Relaxed surfaces of PtCa2O4 (Pbam)

Miller indices refer to the conventional cell with roughly a = 5.5 Å, b = 9.8 Å, c = 3.2 Å. A slab's termination, or an adsorbate's site, needn't be the most stable one. Unless it was free, the lattice is the bulk crystal's, which may come from another functional.

A (010) slab (8 Ca, 16 O and 4 Pt atoms), relaxed in r2SCAN with the first 14 atoms held:
28
Lattice="3.2257 0 0 0 5.7358 0 0 0 32.7075" pbc="T T F"
Ca 1.613 3.316 12.256
O 0 4.95 12.377
O 0 2.082 13.377
Ca 1.613 0.448 13.498
O 1.613 4.088 14.794
Pt 0 2.868 15.25
O 1.613 1.648 15.706
Ca 1.613 5.288 17.002
O 0 3.654 17.123
O 0 0.786 18.123
Ca 1.613 2.42 18.244
O 1.613 4.516 19.54
Pt 0 0 19.996
O 1.613 1.22 20.452
O 0 3.527 7.67
Ca 1.613 5.015 7.692
O 0 0.711 8.576
Ca 1.613 2.354 8.763
O 1.613 4.493 10.074
Pt 0 5.716 10.498
O 1.613 1.2 10.957
Ca 1.613 3.307 21.706
O 0 4.94 21.865
O 0 2.009 22.833
Ca 1.613 0.327 23.153
O 1.613 3.97 24.119
Pt 0 2.816 24.605
O 1.613 1.695 25.104

A (110) slab (24 Ca, 48 O and 12 Pt atoms), relaxed in r2SCAN with the first 34 atoms held:
84
Lattice="6.4514 0 0 0 11.0902 0 0 0 29.7472" pbc="T T F"
Ca 1.613 0.14 12.419
Ca 4.839 0.14 12.419
O 0 4.551 12.709
O 3.226 4.551 12.709
O 1.613 8.659 13.071
O 4.839 8.659 13.071
Ca 1.613 6.148 13.186
Ca 4.839 6.148 13.186
O 1.613 2.333 13.543
O 4.839 2.333 13.543
O 0 10.909 14.055
O 3.226 10.909 14.055
Pt 0 3.354 14.351
Pt 3.226 3.354 14.351
Pt 0 8.9 14.351
Pt 3.226 8.9 14.351
O 0 6.89 14.647
O 3.226 6.89 14.647
O 1.613 4.376 15.159
O 4.839 4.376 15.159
Ca 1.613 0.56 15.516
Ca 4.839 0.56 15.516
O 1.613 9.14 15.631
O 4.839 9.14 15.631
O 0 2.158 15.992
O 3.226 2.158 15.992
Ca 1.613 6.569 16.282
Ca 4.839 6.569 16.282
Ca 1.613 3.107 17.328
Ca 4.839 3.107 17.328
O 0 7.517 17.618
O 3.226 7.517 17.618
O 1.613 0.535 17.98
O 4.839 0.535 17.98
Ca 1.613 8.249 7.677
O 0.021 1.643 7.899
O 3.205 1.643 7.899
O 1.613 5.693 8.186
Ca 1.613 3.116 8.277
Ca 4.839 3.086 8.294
O 4.839 5.599 8.253
O 4.839 10.548 8.742
O 1.613 10.437 8.773
O 0.104 7.879 9.143
O 3.122 7.879 9.143
Pt 3.23 0.435 9.444
Pt 6.447 0.435 9.444
Pt 3.231 5.905 9.456
Pt 6.446 5.905 9.456
O 0.003 3.907 9.763
O 3.223 3.907 9.763
Ca 4.839 8.754 10.23
O 1.613 1.43 10.27
O 4.839 1.462 10.259
O 1.613 6.149 10.748
O 4.839 6.17 10.741
Ca 1.613 8.679 10.669
O 3.233 10.303 11.086
O 6.444 10.303 11.086
Ca 1.613 3.609 11.348
Ca 4.839 3.621 11.349
Ca 1.613 9.129 18.008
Ca 4.839 9.114 18.076
O 1.613 5.292 18.512
O 4.839 5.304 18.513
O 0.029 2.823 18.968
O 3.196 2.823 18.968
Pt 0.019 0.83 19.254
Pt 3.206 0.83 19.254
Pt 0.003 6.358 19.284
Pt 3.223 6.358 19.284
O 0.007 9.9 19.624
O 3.219 9.9 19.624
O 1.613 7.439 19.959
O 4.839 7.466 19.989
Ca 4.839 3.572 20.334
Ca 1.613 3.794 20.402
O 1.613 1.045 20.531
O 4.839 1.15 20.521
O 3.323 5.16 21.008
O 6.355 5.16 21.008
Ca 1.613 9.383 21.063
Ca 4.839 10.094 21.118
Ca 4.839 6.424 21.945

A (120) slab (24 Ca, 48 O and 12 Pt atoms), relaxed in r2SCAN:
84
Lattice="6.4514 0 0 0 14.8893 0 0 0 25.9895" pbc="T T F"
O 0.241 1.836 6.927
Pt 6.417 0.138 7.841
O 4.602 0.509 8.21
Ca 4.992 2.705 8.249
Ca 4.702 11.91 8.234
Ca 1.65 2.728 8.341
O 1.58 8.085 8.484
O 4.818 8.051 8.473
O 3.183 10.401 8.512
O 6.317 10.473 8.616
O 3.298 4.176 8.882
O 0.012 13.37 8.94
O 0.077 4.216 8.967
Ca 1.649 5.909 9.287
Ca 4.869 5.885 9.296
O 3.152 13.221 9.308
Pt 3.21 8.752 9.495
Pt 6.411 8.769 9.505
Ca 1.579 11.591 9.465
Ca 4.789 14.352 10.321
Ca 1.639 14.514 10.352
O 3.236 6.948 10.489
O 0.017 6.957 10.481
O 1.648 2.322 10.581
O 4.873 2.357 10.58
O 4.805 9.3 10.64
O 1.588 9.417 10.635
Pt 0.03 3.564 10.988
Pt 3.26 3.561 10.964
O 1.645 4.779 11.437
O 4.868 4.775 11.447
O 0.012 0.078 11.915
O 3.228 0.107 11.919
O 1.614 12.555 11.862
O 4.897 12.561 11.904
Ca 1.618 7.351 12.048
Ca 4.844 7.315 12.062
Ca 4.868 10.379 12.789
O 0.002 2.958 12.885
O 3.22 2.969 12.863
Ca 4.848 1.263 12.994
O 3.248 8.65 13.04
Ca 1.654 10.338 12.954
Pt 0.027 13.248 12.988
Pt 3.266 13.247 12.957
Ca 1.616 1.248 13.129
O 6.441 8.64 13.064
Ca 1.593 4.299 13.854
Ca 4.817 4.255 13.87
O 0.054 11.497 14.03
O 3.309 11.526 14.042
O 1.675 13.964 14.022
O 4.844 13.932 14.09
O 1.577 6.821 14.455
O 4.806 6.813 14.49
Pt 3.195 8.028 14.935
Pt 6.413 8.029 14.959
O 4.81 2.174 15.283
O 1.566 2.294 15.277
O 1.581 9.269 15.312
O 3.192 4.633 15.439
O 6.408 4.645 15.43
O 4.804 9.221 15.401
Ca 1.691 12.278 15.534
Ca 5.016 11.824 15.695
Pt 3.177 2.814 16.407
Pt 6.422 2.842 16.421
Ca 4.873 14.845 16.447
Ca 1.553 5.696 16.631
Ca 4.783 5.679 16.625
O 0.085 13.255 16.657
O 3.106 7.37 16.948
O 6.389 7.395 17.037
O 3.283 13.064 17.109
O 3.143 1.094 17.278
O 6.419 1.189 17.401
O 1.585 3.524 17.448
O 4.791 3.503 17.433
Ca 1.532 8.952 17.544
Ca 4.675 8.756 17.743
Ca 1.515 14.64 17.764
O 5.301 10.883 17.89
Pt 3.498 11.415 18.13
O 3 9.739 18.977

A (110) slab (24 Ca, 48 O and 12 Pt atoms), relaxed in r2SCAN:
84
Lattice="6.4514 0 0 0 11.0902 0 0 0 30.7929" pbc="T T F"
Ca 1.613 8.524 7.859
O 0.084 9.744 8.684
O 3.142 9.744 8.684
Ca 4.839 4.959 8.753
O 4.839 2.624 9.237
O 1.613 2.587 9.277
Ca 4.839 0.03 9.397
Ca 1.613 0.237 9.463
O 1.613 7.44 9.706
O 4.839 7.416 9.676
O 3.312 4.868 10.191
O 6.365 4.868 10.191
Pt 3.238 8.5 10.41
Pt 6.439 8.5 10.41
Pt 0.005 2.883 10.524
Pt 3.221 2.883 10.524
O 3.239 0.871 10.854
O 6.439 0.871 10.854
O 1.613 9.526 11.234
O 4.839 9.523 11.198
Ca 1.613 5.696 11.321
Ca 4.839 5.671 11.717
O 1.613 3.173 11.791
O 4.839 3.153 11.816
O 3.244 7.33 12.043
O 6.433 7.33 12.043
Ca 1.613 0.629 12.493
Ca 4.839 0.679 12.469
Ca 1.613 8.187 13.416
Ca 4.839 8.282 13.431
O 0.008 1.62 13.789
O 3.218 1.62 13.789
O 1.613 5.706 14.109
O 4.839 5.696 14.117
Ca 1.613 3.232 14.236
Ca 4.839 3.197 14.263
O 1.613 10.456 14.582
O 4.839 10.461 14.574
O 3.227 7.935 15.054
O 6.45 7.935 15.054
Pt 0.004 0.388 15.396
Pt 3.222 0.388 15.396
Pt 0.004 5.933 15.396
Pt 3.222 5.933 15.396
O 3.227 3.931 15.739
O 6.45 3.931 15.739
O 1.613 1.41 16.211
O 4.839 1.405 16.219
Ca 4.839 8.669 16.53
Ca 1.613 8.634 16.556
O 1.613 6.16 16.683
O 4.839 6.17 16.676
O 0.008 10.246 17.004
O 3.218 10.246 17.004
Ca 4.839 3.584 17.362
Ca 1.613 3.679 17.377
Ca 1.613 0.146 18.3
Ca 4.839 0.097 18.324
O 3.244 4.536 18.75
O 6.433 4.536 18.75
O 1.613 8.693 19.002
O 4.839 8.713 18.977
Ca 4.839 6.195 19.076
Ca 1.613 6.17 19.472
O 1.613 2.34 19.559
O 4.839 2.343 19.595
O 3.239 10.995 19.939
O 6.439 10.995 19.939
Pt 0.005 8.983 20.269
Pt 3.221 8.983 20.269
Pt 3.238 3.366 20.383
Pt 6.439 3.366 20.383
O 3.312 6.998 20.602
O 6.365 6.998 20.602
O 1.613 4.426 21.087
O 4.839 4.45 21.117
Ca 1.613 0.539 21.33
Ca 4.839 0.745 21.396
O 1.613 9.279 21.516
O 4.839 9.242 21.556
Ca 4.839 6.907 22.04
O 0.084 2.122 22.109
O 3.142 2.122 22.109
Ca 1.613 3.342 22.934
